Relaxed crystal structures

ZnIn2S4 (R3m), relaxed in optB86b-vdW:
{"group": "R3m", "cell": {"a": 3.892, "c": 36.853}, "sites": [["Zn", "3a", 0, 0, 0], ["In", "3a", 0, 0, 0.2292], ["In", "3a", 0, 0, 0.4542], ["S", "3a", 0, 0, 0.0914], ["S", "3a", 0, 0, 0.348], ["S", "3a", 0, 0, 0.5209], ["S", "3a", 0, 0, 0.9303]]}

YInS2 (R-3m), relaxed in optB86b-vdW:
{"group": "R-3m", "cell": {"a": 3.956, "c": 22.337}, "sites": [["In", "3a", 0, 0, 0], ["Y", "3b", 0, 0, 0.5], ["S", "6c", 0, 0, 0.2345]]}

LaInS2 (R-3m), relaxed in optB86b-vdW:
{"group": "R-3m", "cell": {"a": 4.224, "c": 22.049}, "sites": [["In", "3a", 0, 0, 0], ["La", "3b", 0, 0, 0.5], ["S", "6c", 0, 0, 0.2368]]}

InGaS2 (I4/mcm), relaxed in optB86b-vdW:
{"group": "I4/mcm", "cell": {"a": 7.741, "c": 6.142}, "sites": [["In", "4a", 0, 0, 0.25], ["Ga", "4b", 0, 0.5, 0.25], ["S", "8h", 0.1591, 0.6591, 0]]}

YInS2 (P-3m1), relaxed in optB86b-vdW:
{"group": "P-3m1", "cell": {"a": 3.946, "c": 7.608}, "sites": [["Y", "1a", 0, 0, 0], ["In", "1b", 0, 0, 0.5], ["S", "2d", "1/3", "2/3", 0.2001]]}

LuInS2 (R-3m), relaxed in optB86b-vdW:
{"group": "R-3m", "cell": {"a": 3.868, "c": 22.411}, "sites": [["In", "3a", 0, 0, 0], ["Lu", "3b", 0, 0, 0.5], ["S", "6c", 0, 0, 0.2331]]}
